Relaxed structures from a DFT study of interstitial H in amorphous InGaZnO4

They can include metastable forms and reference structures, such as a clean host or a free molecule. Learned potentials proposed many of the starting structures, and made any amorphous part.

A periodic cell (24 Ga, 1 H, 24 In, 96 O and 24 Zn atoms, charge +1), relaxed in r2SCAN:
169
Lattice="12.747 0 0 0 12.747 0 0 0 12.747" pbc="T T T"
O 6.816 2.866 0.037
O 2.586 4.328 0.011
In 8.683 1.805 0.209
O 9.865 3.483 0.219
In 7.012 10.105 0.179
O 8.281 12.351 0.208
O 6.773 5.69 0.32
O 10.401 6.947 0.289
O 3.795 6.972 0.253
Zn 5.09 2.01 0.492
O 5.976 8.318 0.591
Ga 10.01 11.515 0.566
O 11.267 0.142 0.664
O 9.033 9.656 0.679
In 3.341 11.611 0.661
In 0.237 3.217 0.783
O 0.969 6.686 1.11
O 1.517 12.618 1.11
Zn 3.873 8.695 1.303
O 12.513 10.313 1.395
O 3.973 0.796 1.512
Zn 6.984 7.09 1.682
Zn 3.394 4.045 1.753
Zn 6.731 4.245 1.804
Zn 10.144 3.998 2.038
O 5.094 3.25 2.137
Ga 10.35 6.961 2.109
Zn 12.43 12.229 2.149
O 8.115 1.709 2.222
O 1.809 2.957 2.214
O 11.62 2.727 2.319
Ga 2.201 1.125 2.358
O 3.864 10.443 2.417
O 7.015 10.381 2.368
O 9.652 11.486 2.509
In 7.777 12.458 2.508
O 11.276 5.498 2.621
O 8.556 7.283 2.716
O 8.35 4.409 2.895
In 8.961 9.424 2.858
O 3.439 7.803 3.002
O 10.921 8.486 2.951
In 1.513 6.862 3.092
Ga 12.383 9.567 3.066
Zn 5.099 1.591 3.248
O 6.189 6.061 3.209
Ga 5.45 10.66 3.333
O 0.592 0.842 3.425
O 3.029 5.186 3.383
O 5.906 12.46 3.625
Ga 4.463 6.429 3.694
O 1.097 8.824 3.926
O 11.99 11.142 3.934
O 3.242 1.52 3.982
Ga 11.941 2.157 4.043
In 8.39 2.578 4.14
Ga 8.014 5.892 4.168
Zn 2.956 9.639 4.161
In 2.315 3.452 4.514
O 8.373 0.292 4.605
O 10.281 3.33 4.743
In 11.437 5.259 4.681
O 5.083 9.553 4.729
In 10.083 11.756 4.653
O 6.419 2.05 4.853
O 0.534 6.294 4.858
O 8.976 9.867 4.875
Zn 0.41 12.355 4.909
O 0.277 3.442 4.996
O 9.679 6.375 4.995
O 2.353 11.507 5
O 11.267 0.803 5.125
Ga 6.645 0.224 5.423
Ga 3.228 0.336 5.408
O 7.6 4.537 5.513
O 4.477 6.895 5.459
O 3.945 3.635 5.822
O 7.352 7.244 5.831
Ga 5.737 8.235 5.846
Zn 5.858 3.608 5.856
In 0.56 7.931 6.128
In 9.492 8.195 6.075
O 11.537 8.956 6.118
O 4.857 12.636 6.065
O 2.231 1.332 6.599
Zn 9.627 3.899 6.572
Zn 3.74 5.536 6.576
O 2.246 9.078 6.61
Zn 1.847 10.91 6.823
O 10.144 11.707 6.79
O 0.178 12.032 6.834
O 11.439 4.927 6.851
Ga 0.208 3.831 6.987
O 1.923 4.534 7.043
Ga 7.295 5.742 7.077
Zn 11.714 10.531 7.148
O 7.136 12.267 7.15
In 10.888 0.894 7.271
O 5.633 4.949 7.386
O 9.303 2.178 7.514
O 12.556 2.135 7.597
O 5.518 8.855 7.551
In 3.182 2.848 7.813
O 8.397 9.51 7.841
Ga 8.604 11.351 7.75
Ga 1.068 0.615 7.974
O 8.663 4.835 8.027
O 10.14 7.257 7.989
In 5.208 12.334 8.077
O 3.435 6.795 8.2
In 3.586 8.899 8.236
O 0.324 7.174 8.26
O 4.741 1.613 8.427
Ga 11.569 5.985 8.48
O 2.239 11.915 8.451
O 7.008 6.811 8.786
Zn 9.976 9.004 8.934
O 0.119 4.483 8.977
O 11.667 9.954 9.048
In 1.809 5.708 9.052
In 5.089 5.911 9.199
O 4.647 10.69 9.236
O 11.925 0.34 9.261
O 1.806 1.823 9.306
In 8.703 3.039 9.313
In 6.805 8.903 9.297
O 3.445 4.323 9.366
O 9.386 11.753 9.378
In 8.907 6.361 9.611
Zn 0.268 8.547 9.726
O 2.147 9.349 9.753
In 12.596 2.528 9.891
O 6.723 3.22 9.977
Ga 5.538 1.872 10.058
Ga 2.062 11.191 10.135
Ga 11.289 11.519 10.066
O 6.173 0.132 10.167
O 10.653 3.051 10.209
O 10.888 5.956 10.246
O 8.852 8.322 10.429
O 5.056 7.856 10.538
H 9.766 1.319 10.688
Zn 8.079 12.157 10.745
O 8.805 1.336 10.847
O 6.925 10.41 10.799
O 8.609 4.745 10.926
O 1.955 6.717 10.917
Ga 5.178 11.434 10.882
Zn 2.523 1.296 11.059
O 5.311 5.201 11.148
O 0.467 11.343 11.097
Zn 3.685 4.013 11.233
Zn 3.16 8.351 11.219
O 3.245 12.176 11.197
O 4.277 2.151 11.424
Ga 10.527 4.434 11.471
Ga 6.945 4.317 11.622
O 12.345 8.382 11.555
O 10.535 10.837 11.629
O 0.72 1.909 11.841
In 10.239 8.731 11.951
O 12.279 4.644 12.219
Ga 5.452 6.852 12.174
Zn 0.137 0.084 12.339
Zn 12.253 6.585 12.431
Ga 2.209 6.117 12.637
Zn 0.646 9.762 12.554
O 2.646 9.62 12.671
O 5.298 11.291 12.701

A periodic cell (24 Ga, 1 H, 24 In, 96 O and 24 Zn atoms, charge +1), relaxed in HSE06:
169
Lattice="12.747 0 0 0 12.747 0 0 0 12.747" pbc="T T T"
O 6.803 2.882 0.036
O 2.646 4.348 0.007
In 8.646 1.819 0.207
O 9.848 3.473 0.217
O 3.786 7.015 0.188
In 7.004 10.103 0.172
O 8.284 12.372 0.209
O 6.754 5.691 0.313
O 10.404 6.98 0.308
Zn 5.067 2.022 0.49
O 5.986 8.317 0.583
Ga 10 11.534 0.557
O 11.288 0.119 0.673
O 9.023 9.676 0.668
In 3.352 11.613 0.658
In 0.207 3.185 0.777
O 0.991 6.663 1.126
O 1.539 12.619 1.104
Zn 3.872 8.698 1.296
O 12.564 10.298 1.423
O 3.978 0.787 1.528
Zn 6.977 7.08 1.683
Zn 3.367 4.037 1.779
Zn 6.715 4.245 1.798
Zn 10.137 3.999 2.034
O 5.081 3.246 2.135
Ga 10.335 6.972 2.124
Zn 12.451 12.206 2.146
O 8.101 1.701 2.218
O 1.785 2.943 2.177
O 11.611 2.724 2.32
Ga 2.201 1.129 2.355
O 3.882 10.443 2.415
O 7.019 10.39 2.36
O 9.646 11.487 2.507
In 7.784 12.457 2.51
O 11.244 5.504 2.635
O 8.546 7.3 2.717
In 8.963 9.436 2.848
O 8.332 4.404 2.9
O 10.914 8.5 2.944
O 3.438 7.774 2.978
In 1.516 6.859 3.104
Ga 12.385 9.56 3.083
O 6.183 6.063 3.219
Zn 5.092 1.589 3.252
Ga 5.464 10.658 3.337
O 0.595 0.833 3.419
O 3.019 5.171 3.42
O 5.921 12.456 3.629
Ga 4.458 6.422 3.706
O 1.108 8.817 3.928
O 11.982 11.133 3.944
O 3.229 1.54 3.991
Ga 11.954 2.15 4.033
In 8.395 2.57 4.12
Zn 2.953 9.66 4.127
Ga 8.007 5.887 4.169
O 8.379 0.292 4.594
In 2.324 3.455 4.567
In 10.084 11.757 4.648
O 10.265 3.331 4.739
In 11.421 5.255 4.681
O 5.092 9.545 4.723
O 0.503 6.312 4.849
O 6.44 2.057 4.852
O 8.998 9.861 4.863
Zn 0.408 12.351 4.904
O 0.284 3.432 4.989
O 9.672 6.379 4.986
O 2.368 11.517 5.003
O 11.263 0.807 5.115
Ga 6.655 0.233 5.416
Ga 3.232 0.348 5.413
O 7.603 4.553 5.529
O 4.474 6.894 5.462
O 7.351 7.257 5.845
O 3.96 3.623 5.857
Zn 5.875 3.608 5.874
Ga 5.732 8.233 5.853
In 0.553 7.923 6.141
In 9.503 8.191 6.057
O 11.54 8.944 6.132
O 4.865 12.663 6.066
O 2.233 1.325 6.613
Zn 9.609 3.898 6.569
Zn 3.758 5.531 6.597
O 2.213 9.073 6.654
O 11.438 4.918 6.842
Zn 1.853 10.917 6.818
O 10.138 11.721 6.781
O 0.178 12.025 6.821
Ga 0.202 3.822 6.986
O 1.919 4.511 7.024
Ga 7.305 5.759 7.086
Zn 11.702 10.535 7.146
O 7.14 12.271 7.14
In 10.888 0.898 7.255
O 5.644 4.975 7.399
O 9.32 2.182 7.534
O 12.551 2.127 7.59
O 5.501 8.836 7.564
Ga 8.607 11.357 7.749
In 3.173 2.836 7.829
O 8.389 9.524 7.848
Ga 1.052 0.601 7.978
O 8.66 4.836 8.039
O 10.133 7.248 7.976
In 5.227 12.351 8.069
O 3.424 6.792 8.212
In 3.576 8.893 8.243
O 0.318 7.157 8.263
O 4.738 1.611 8.439
Ga 11.564 5.975 8.468
O 2.208 11.905 8.461
O 7.026 6.821 8.797
Zn 9.971 8.992 8.923
O 0.123 4.468 8.964
O 11.66 9.95 9.044
In 1.804 5.696 9.053
O 11.932 0.328 9.239
In 5.095 5.943 9.191
O 4.642 10.72 9.211
O 1.795 1.82 9.302
In 8.713 3.045 9.318
In 6.813 8.902 9.288
O 3.44 4.328 9.35
O 9.386 11.756 9.373
In 8.916 6.358 9.616
Zn 0.269 8.542 9.733
O 2.16 9.344 9.764
In 12.593 2.515 9.874
O 6.743 3.202 9.983
Ga 5.548 1.868 10.059
Ga 2.064 11.185 10.141
Ga 11.287 11.514 10.055
O 6.18 0.13 10.167
O 10.66 3.024 10.227
O 10.883 5.921 10.225
O 8.88 8.31 10.433
O 5.068 7.862 10.521
H 9.771 1.379 10.718
Zn 8.085 12.167 10.741
O 6.921 10.398 10.792
O 8.811 1.35 10.861
O 8.613 4.746 10.926
O 1.931 6.696 10.915
Ga 5.181 11.431 10.865
Zn 2.524 1.296 11.048
O 5.335 5.217 11.118
O 0.467 11.339 11.091
Zn 3.715 4.027 11.216
Zn 3.154 8.336 11.229
O 3.245 12.175 11.195
O 4.28 2.155 11.413
Ga 10.53 4.418 11.473
Ga 6.949 4.321 11.613
O 12.337 8.383 11.564
O 10.535 10.845 11.627
O 0.705 1.911 11.829
In 10.241 8.746 11.957
Ga 5.461 6.864 12.156
Zn 0.149 0.076 12.34
O 12.259 4.642 12.255
Zn 12.248 6.589 12.471
Ga 2.215 6.111 12.633
Zn 0.65 9.765 12.556
O 2.653 9.638 12.673
O 5.297 11.283 12.682

A periodic cell (24 Ga, 24 In, 96 O and 24 Zn atoms), relaxed in r2SCAN:
168
Lattice="12.747 0 0 0 12.747 0 0 0 12.747" pbc="T T T"
O 2.626 4.345 0.018
In 8.685 1.819 0.116
O 6.799 2.952 0.083
O 9.932 3.473 0.223
O 3.803 7.019 0.228
In 7.056 10.173 0.16
O 6.779 5.746 0.308
O 10.421 6.938 0.297
O 8.256 12.281 0.261
Zn 5.094 2.049 0.492
O 5.991 8.375 0.576
Ga 10.007 11.509 0.557
O 11.29 0.106 0.682
O 9.059 9.63 0.682
In 3.355 11.629 0.652
In 0.186 3.201 0.792
O 0.989 6.696 1.118
O 1.528 12.62 1.114
Zn 3.899 8.724 1.297
O 12.576 10.291 1.426
O 3.978 0.821 1.504
Zn 6.984 7.135 1.676
Zn 3.389 4.041 1.766
Zn 6.733 4.266 1.776
Zn 10.127 3.988 2.041
Ga 10.354 6.951 2.116
O 8.191 1.721 2.176
O 1.79 2.963 2.211
O 5.091 3.268 2.171
Zn 12.447 12.203 2.157
O 11.604 2.716 2.348
Ga 2.197 1.132 2.356
O 7.036 10.381 2.37
O 3.882 10.461 2.416
O 9.673 11.47 2.518
In 7.806 12.477 2.483
O 11.271 5.483 2.635
O 8.56 7.286 2.714
O 8.343 4.422 2.893
In 8.973 9.422 2.857
O 3.442 7.813 2.987
O 10.935 8.473 2.958
In 1.515 6.863 3.103
Ga 12.398 9.55 3.088
Zn 5.094 1.589 3.243
O 6.188 6.09 3.199
Ga 5.476 10.661 3.328
O 0.594 0.835 3.431
O 3.022 5.196 3.39
O 5.924 12.466 3.607
Ga 4.463 6.441 3.688
O 12.002 11.126 3.95
O 3.235 1.519 3.98
O 1.114 8.816 3.958
Ga 11.938 2.146 4.063
In 8.39 2.586 4.117
Ga 8.003 5.898 4.172
Zn 2.976 9.643 4.153
In 2.305 3.455 4.513
O 8.384 0.302 4.59
In 10.088 11.751 4.646
In 11.419 5.244 4.698
O 5.1 9.549 4.722
O 6.423 2.046 4.837
O 10.268 3.319 4.782
O 0.523 6.285 4.862
O 8.981 9.858 4.877
Zn 0.417 12.348 4.916
O 0.273 3.435 5.005
O 9.675 6.376 4.988
O 2.365 11.498 5.003
O 11.275 0.788 5.139
Ga 6.655 0.22 5.407
Ga 3.223 0.337 5.41
O 7.584 4.53 5.499
O 4.463 6.906 5.453
O 3.937 3.63 5.811
Zn 5.85 3.598 5.846
O 7.351 7.227 5.83
Ga 5.744 8.227 5.849
In 0.572 7.92 6.139
In 9.49 8.184 6.077
O 11.542 8.935 6.121
O 4.859 12.645 6.052
O 2.218 1.32 6.605
Zn 9.635 3.839 6.641
Zn 3.746 5.535 6.572
O 2.254 9.069 6.636
Zn 1.86 10.903 6.831
O 10.149 11.684 6.773
O 0.187 12.009 6.83
O 11.436 4.916 6.864
Ga 0.208 3.828 7.003
O 1.924 4.536 7.038
Ga 7.31 5.704 7.079
Zn 11.719 10.512 7.147
O 7.133 12.235 7.123
In 10.886 0.868 7.287
O 5.622 4.952 7.365
O 9.295 2.124 7.556
O 12.549 2.13 7.599
O 5.536 8.851 7.552
Ga 8.605 11.322 7.724
In 3.167 2.848 7.81
O 8.41 9.482 7.825
Ga 1.049 0.601 7.992
O 8.645 4.778 8.05
O 10.139 7.23 7.983
In 5.202 12.35 8.069
O 3.446 6.791 8.205
O 0.329 7.173 8.267
In 3.607 8.896 8.256
O 4.754 1.651 8.388
Ga 11.579 5.975 8.497
O 2.237 11.917 8.458
O 7.014 6.795 8.781
Zn 9.981 8.972 8.932
O 0.134 4.484 8.98
In 1.818 5.711 9.06
O 11.66 9.947 9.05
O 11.967 0.31 9.234
In 5.104 5.891 9.191
O 4.619 10.688 9.219
O 1.798 1.827 9.312
In 6.827 8.891 9.305
O 9.391 11.732 9.343
In 8.729 2.869 9.436
O 3.446 4.32 9.365
In 8.908 6.308 9.598
Zn 0.268 8.553 9.73
O 2.146 9.346 9.761
In 12.578 2.51 9.902
O 6.684 3.3 9.946
Ga 5.554 1.904 10.029
O 6.1 0.13 10.084
Ga 2.065 11.19 10.14
Ga 11.249 11.527 10.053
O 10.683 3.132 10.189
O 10.904 5.998 10.266
O 8.846 8.291 10.419
O 5.07 7.887 10.52
Zn 8.076 12.263 10.674
O 6.943 10.447 10.766
O 8.587 1.349 10.885
O 1.96 6.718 10.925
Ga 5.179 11.428 10.859
O 8.623 4.752 10.97
Zn 2.529 1.307 11.059
O 0.474 11.334 11.105
Zn 3.703 4.021 11.233
O 5.297 5.241 11.157
Zn 3.165 8.358 11.227
O 3.241 12.186 11.196
O 4.29 2.156 11.413
Ga 10.545 4.46 11.484
Ga 6.937 4.346 11.606
O 12.353 8.387 11.562
O 10.539 10.824 11.624
O 0.717 1.906 11.852
In 10.239 8.711 11.937
O 12.315 4.659 12.224
Ga 5.471 6.899 12.163
Zn 0.139 0.075 12.337
Zn 12.276 6.594 12.44
Ga 2.23 6.125 12.645
Zn 0.657 9.77 12.552
O 2.661 9.643 12.669
O 5.303 11.31 12.679

A periodic cell (24 Ga, 24 In, 96 O and 24 Zn atoms), relaxed in HSE06:
168
Lattice="12.747 0 0 0 12.747 0 0 0 12.747" pbc="T T T"
O 2.679 4.361 0.015
In 8.666 1.83 0.116
O 6.794 2.956 0.076
O 9.913 3.472 0.222
O 3.8 7.044 0.184
In 7.045 10.171 0.156
O 6.76 5.743 0.306
O 10.423 6.969 0.316
O 8.252 12.288 0.265
Zn 5.079 2.05 0.485
Ga 9.995 11.518 0.549
O 6 8.371 0.569
In 3.362 11.627 0.649
O 11.299 0.083 0.687
O 9.048 9.645 0.672
In 0.171 3.181 0.785
O 1.008 6.671 1.136
O 1.546 12.624 1.107
Zn 3.9 8.722 1.29
O 12.615 10.282 1.449
O 3.982 0.81 1.517
Zn 6.978 7.122 1.677
Zn 3.37 4.036 1.786
Zn 6.724 4.259 1.768
Zn 10.125 3.993 2.036
Ga 10.34 6.964 2.131
O 8.185 1.711 2.171
O 1.776 2.951 2.179
O 5.082 3.259 2.159
Zn 12.463 12.187 2.152
O 11.604 2.72 2.345
Ga 2.199 1.137 2.351
O 7.038 10.387 2.365
O 3.899 10.46 2.417
O 9.666 11.469 2.517
In 7.811 12.473 2.482
O 11.241 5.492 2.651
O 8.551 7.302 2.716
In 8.972 9.431 2.849
O 8.327 4.416 2.898
O 3.442 7.789 2.971
O 10.928 8.489 2.952
In 1.519 6.861 3.115
Ga 12.398 9.548 3.101
Zn 5.089 1.589 3.246
O 6.182 6.095 3.212
Ga 5.487 10.658 3.334
O 0.598 0.83 3.424
O 3.016 5.185 3.421
O 5.938 12.461 3.611
Ga 4.459 6.438 3.703
O 3.225 1.538 3.987
O 1.122 8.812 3.954
O 11.994 11.122 3.957
Ga 11.955 2.143 4.05
In 8.397 2.579 4.098
Zn 2.97 9.663 4.119
Ga 7.995 5.893 4.174
O 8.389 0.302 4.578
In 2.317 3.458 4.557
In 10.088 11.754 4.639
In 11.402 5.246 4.702
O 5.108 9.545 4.721
O 6.444 2.053 4.835
O 10.254 3.323 4.779
O 0.494 6.307 4.854
O 9.002 9.853 4.866
Zn 0.414 12.347 4.909
O 0.284 3.427 4.999
O 9.666 6.384 4.981
O 2.376 11.511 5.008
O 11.271 0.797 5.125
Ga 6.663 0.229 5.398
Ga 3.228 0.35 5.415
O 7.584 4.545 5.512
O 4.459 6.908 5.46
O 3.951 3.622 5.84
O 7.348 7.237 5.843
Zn 5.865 3.598 5.862
Ga 5.74 8.228 5.858
In 9.499 8.184 6.064
O 11.546 8.928 6.137
O 4.867 12.668 6.053
In 0.564 7.915 6.154
O 2.227 1.318 6.618
Zn 9.62 3.839 6.642
Zn 3.76 5.533 6.593
O 2.22 9.069 6.676
Zn 1.86 10.912 6.826
O 10.144 11.7 6.765
O 0.182 12.011 6.82
O 11.44 4.909 6.858
Ga 0.207 3.822 7.002
O 1.924 4.516 7.024
Ga 7.318 5.717 7.087
Zn 11.707 10.521 7.146
O 7.138 12.239 7.112
In 10.892 0.874 7.267
O 5.63 4.974 7.38
O 9.316 2.127 7.575
O 12.548 2.124 7.593
O 5.521 8.835 7.567
Ga 8.606 11.326 7.718
In 3.163 2.842 7.826
O 8.407 9.492 7.826
Ga 1.041 0.595 7.991
O 10.137 7.222 7.972
O 8.643 4.783 8.056
In 5.221 12.364 8.06
O 3.435 6.793 8.22
O 0.325 7.16 8.272
In 3.597 8.895 8.26
O 4.75 1.648 8.399
Ga 11.577 5.966 8.489
O 2.203 11.909 8.466
O 7.029 6.803 8.792
Zn 9.979 8.958 8.921
O 0.141 4.473 8.969
O 11.651 9.946 9.047
In 1.814 5.704 9.066
O 11.958 0.304 9.221
In 5.107 5.925 9.185
O 4.606 10.719 9.193
O 1.787 1.825 9.309
In 6.838 8.885 9.298
O 9.382 11.731 9.338
In 8.747 2.86 9.447
O 3.44 4.328 9.355
In 8.916 6.302 9.599
Zn 0.268 8.552 9.738
O 2.157 9.344 9.771
In 12.576 2.501 9.889
Ga 5.564 1.897 10.03
O 6.71 3.274 9.954
Ga 11.234 11.524 10.04
O 6.106 0.125 10.082
Ga 2.063 11.185 10.145
O 10.693 3.119 10.201
O 10.9 5.972 10.248
O 8.87 8.281 10.42
O 5.08 7.887 10.512
Zn 8.074 12.269 10.671
O 6.928 10.428 10.76
Ga 5.177 11.422 10.841
O 8.598 1.351 10.897
O 1.939 6.703 10.927
Zn 2.531 1.305 11.05
O 8.627 4.757 10.971
O 5.325 5.25 11.127
O 0.476 11.332 11.106
Zn 3.734 4.031 11.219
Zn 3.159 8.346 11.235
O 3.239 12.184 11.194
O 4.294 2.158 11.402
Ga 10.548 4.45 11.485
Ga 6.945 4.344 11.597
O 12.343 8.389 11.57
O 10.536 10.829 11.62
O 0.703 1.908 11.843
In 10.237 8.722 11.942
Ga 5.478 6.904 12.152
Zn 0.143 0.072 12.336
O 12.297 4.659 12.256
Zn 12.272 6.6 12.476
Ga 2.235 6.119 12.644
Zn 0.657 9.777 12.552
O 2.666 9.653 12.674
O 5.298 11.3 12.66

A periodic cell (24 Ga, 1 H, 24 In, 96 O and 24 Zn atoms, charge +1), relaxed in r2SCAN:
169
Lattice="12.747 0 0 0 12.747 0 0 0 12.747" pbc="T T T"
O 2.544 4.332 0.031
In 8.608 1.819 0.07
O 6.762 2.955 0.086
O 9.92 3.426 0.194
In 7.046 10.17 0.166
O 6.777 5.75 0.308
O 3.821 6.949 0.332
O 10.427 6.954 0.292
O 8.267 12.308 0.254
Zn 5.056 2.052 0.497
In 0.454 3.343 0.634
O 5.976 8.376 0.591
Ga 10.016 11.564 0.59
O 9.047 9.647 0.682
In 3.357 11.631 0.669
O 11.313 0.192 0.78
O 0.961 6.644 1.133
O 1.523 12.615 1.143
Zn 3.912 8.716 1.312
O 12.56 10.262 1.42
O 3.952 0.831 1.524
H 11.322 1.721 1.731
Zn 6.986 7.139 1.679
Zn 3.373 4.056 1.81
Zn 6.697 4.293 1.789
Zn 10.058 4.002 1.976
Ga 10.365 6.92 2.109
O 8.266 1.708 2.164
O 11.586 2.549 2.216
O 1.762 2.973 2.208
O 5.072 3.276 2.168
Zn 12.51 12.13 2.182
Ga 2.18 1.149 2.385
O 7.039 10.39 2.374
O 3.882 10.458 2.424
O 9.679 11.469 2.518
In 7.801 12.478 2.486
O 11.248 5.402 2.604
O 8.569 7.265 2.706
In 8.979 9.405 2.843
O 8.317 4.407 2.898
O 3.449 7.816 3.013
O 10.943 8.431 2.969
In 1.531 6.865 3.107
Ga 12.393 9.52 3.092
O 6.194 6.081 3.208
Zn 5.078 1.607 3.261
Ga 5.477 10.669 3.332
O 0.57 0.843 3.449
O 3.023 5.192 3.43
O 5.914 12.481 3.603
Ga 4.472 6.442 3.704
O 3.215 1.568 3.995
O 1.119 8.813 3.959
O 12.004 11.102 3.951
Ga 11.92 2.123 4.103
In 8.39 2.563 4.107
Ga 8.01 5.891 4.178
Zn 2.986 9.639 4.169
O 8.378 0.284 4.588
In 2.311 3.499 4.642
O 10.306 3.285 4.683
In 11.427 5.244 4.682
O 5.115 9.561 4.733
In 10.082 11.725 4.654
O 6.432 2.05 4.84
O 0.238 3.445 4.948
O 0.512 6.291 4.851
O 8.985 9.84 4.863
Zn 0.414 12.328 4.92
O 9.689 6.371 4.974
O 2.365 11.511 4.995
O 11.256 0.757 5.147
Ga 6.651 0.219 5.411
Ga 3.223 0.35 5.4
O 7.656 4.517 5.54
O 4.487 6.914 5.465
O 7.366 7.22 5.838
O 4.006 3.636 5.856
Zn 5.914 3.584 5.904
Ga 5.764 8.237 5.853
In 0.573 7.928 6.127
In 9.502 8.18 6.075
O 11.546 8.944 6.128
O 4.855 12.657 6.053
O 2.21 1.341 6.581
Zn 9.593 3.87 6.597
Zn 3.805 5.536 6.59
O 2.263 9.073 6.617
O 11.404 4.904 6.848
Zn 1.872 10.906 6.827
O 10.138 11.678 6.786
O 0.191 11.999 6.833
O 1.909 4.478 6.931
Ga 0.178 3.825 7.002
Ga 7.333 5.733 7.117
O 7.126 12.24 7.133
Zn 11.714 10.517 7.164
In 10.85 0.871 7.29
O 5.659 4.964 7.396
O 9.27 2.152 7.508
O 12.528 2.118 7.566
O 5.537 8.839 7.562
Ga 8.591 11.317 7.732
In 3.169 2.847 7.814
O 8.399 9.479 7.824
Ga 1.048 0.605 7.957
O 10.133 7.241 7.985
O 8.663 4.803 8.081
In 5.19 12.351 8.073
O 3.441 6.782 8.2
In 3.603 8.896 8.243
O 0.321 7.169 8.259
O 4.75 1.652 8.4
O 2.249 11.932 8.447
Ga 11.556 5.975 8.479
O 7.013 6.811 8.824
O 0.142 4.481 8.943
Zn 9.974 8.988 8.934
In 1.806 5.73 9.058
O 11.653 9.964 9.069
O 11.941 0.322 9.23
In 5.1 5.896 9.217
O 4.617 10.681 9.221
O 1.784 1.825 9.281
In 6.822 8.906 9.311
In 8.707 2.899 9.4
O 3.41 4.329 9.361
O 9.38 11.701 9.364
In 8.911 6.335 9.638
Zn 0.254 8.568 9.711
O 2.132 9.356 9.744
In 12.558 2.49 9.866
O 6.663 3.326 9.946
Ga 5.556 1.91 10.038
O 6.084 0.132 10.095
Ga 2.057 11.199 10.128
Ga 11.236 11.546 10.064
O 10.67 3.13 10.156
O 10.908 5.987 10.255
O 8.866 8.323 10.438
O 5.04 7.875 10.55
Zn 8.053 12.269 10.664
O 8.549 1.365 10.835
O 6.926 10.447 10.776
O 1.987 6.728 10.935
Ga 5.165 11.429 10.867
Zn 2.544 1.284 11.002
O 8.611 4.759 10.985
O 0.483 11.367 11.121
Zn 3.662 4.018 11.235
O 5.253 5.229 11.183
Zn 3.164 8.386 11.208
O 3.239 12.174 11.2
O 4.271 2.165 11.41
Ga 10.522 4.439 11.464
Ga 6.917 4.353 11.61
O 12.356 8.405 11.551
O 10.587 10.885 11.682
O 0.744 1.904 11.811
In 10.251 8.754 11.959
O 12.29 4.686 12.178
Ga 5.449 6.891 12.188
Zn 0.148 0.097 12.367
Zn 12.266 6.616 12.4
Zn 0.666 9.782 12.541
Ga 2.234 6.156 12.66
O 2.668 9.62 12.677
O 5.304 11.326 12.691
